Relaxed crystal structures

Na3AlH6 (P21/c), relaxed in r2SCAN:
{"group": "P2_1/c", "cell": {"a": 5.312, "b": 5.503, "c": 9.297, "beta": 124.8}, "sites": [["Na", "2a", 0, 0, 0], ["Na", "4e", 0.2581, 0.0482, 0.7474], ["Al", "2d", 0.5, 0, 0.5], ["H", "4e", 0.1841, 0.045, 0.283], ["H", "4e", 0.2732, 0.6699, 0.0443], ["H", "4e", 0.3994, 0.2327, 0.0612]]}

Na2PdH4 (I4/mmm), relaxed in r2SCANh:
{"group": "I4/mmm", "cell": {"a": 5.273, "c": 6.504}, "sites": [["Na", "4d", 0, 0.5, 0.25], ["Pd", "2a", 0, 0, 0], ["H", "8h", 0.2195, 0.2195, 0]]}

Na2GaH5 (I41/amd), relaxed in r2SCAN:
{"group": "I4_1/amd", "origin": 2, "cell": {"a": 6.073, "c": 12.655}, "sites": [["Na", "8c", 0, 0, 0], ["Ga", "4b", 0, 0.25, 0.375], ["H", "4a", 0, 0.75, 0.125], ["H", "16h", 0, 0.0354, 0.3034]]}

Na2H(BH4) (Cm), relaxed in r2SCAN:
{"group": "Cm", "cell": {"a": 6.545, "b": 6.534, "c": 4.047, "beta": 94.11}, "sites": [["Na", "4b", 0, 0.245, 0], ["B", "2a", 0.2368, 0, 0.5637], ["H", "2a", 0.0549, 0, 0.4735], ["H", "2a", 0.2512, 0, 0.8678], ["H", "2a", 0.7372, 0, 0.9961], ["H", "4b", 0.3182, 0.1545, 0.4686]]}

Na2H(BH4) (R3m), relaxed in r2SCAN:
{"group": "R3m", "cell": {"a": 4.022, "c": 18.357}, "sites": [["Na", "3a", 0, 0, 0.273], ["Na", "3a", 0, 0, 0.7527], ["B", "3a", 0, 0, 0.5136], ["H", "3a", 0, 0, 0.0134], ["H", "3a", 0, 0, 0.5803], ["H", "9b", 0.8368, 0.1632, 0.4917]]}

Na3(BH4)2 (R-3m), relaxed in r2SCAN:
{"group": "R-3m", "cell": {"a": 4.259, "c": 29.935}, "sites": [["Na", "3a", 0, 0, 0], ["Na", "6c", 0, 0, 0.2228], ["B", "6c", 0, 0, 0.3872], ["H", "6c", 0, 0, 0.3464], ["H", "18h", 0.155, 0.845, 0.5988]]}

Na2(BH4)Br (R3m), relaxed in r2SCAN:
{"group": "R3m", "cell": {"a": 4.259, "c": 20.388}, "sites": [["Na", "3a", 0, 0, 0.2496], ["Na", "3a", 0, 0, 0.7529], ["B", "3a", 0, 0, 0.5019], ["Br", "3a", 0, 0, 0.0006], ["H", "3a", 0, 0, 0.5617], ["H", "9b", 0.8449, 0.1551, 0.4816]]}

Na2(BH4)F (R3m), relaxed in r2SCAN:
{"group": "R3m", "cell": {"a": 3.921, "c": 17.504}, "sites": [["Na", "3a", 0, 0, 0.267], ["Na", "3a", 0, 0, 0.7364], ["B", "3a", 0, 0, 0.503], ["F", "3a", 0, 0, 0.0021], ["H", "3a", 0, 0, 0.5729], ["H", "9b", 0.8334, 0.1666, 0.4802]]}
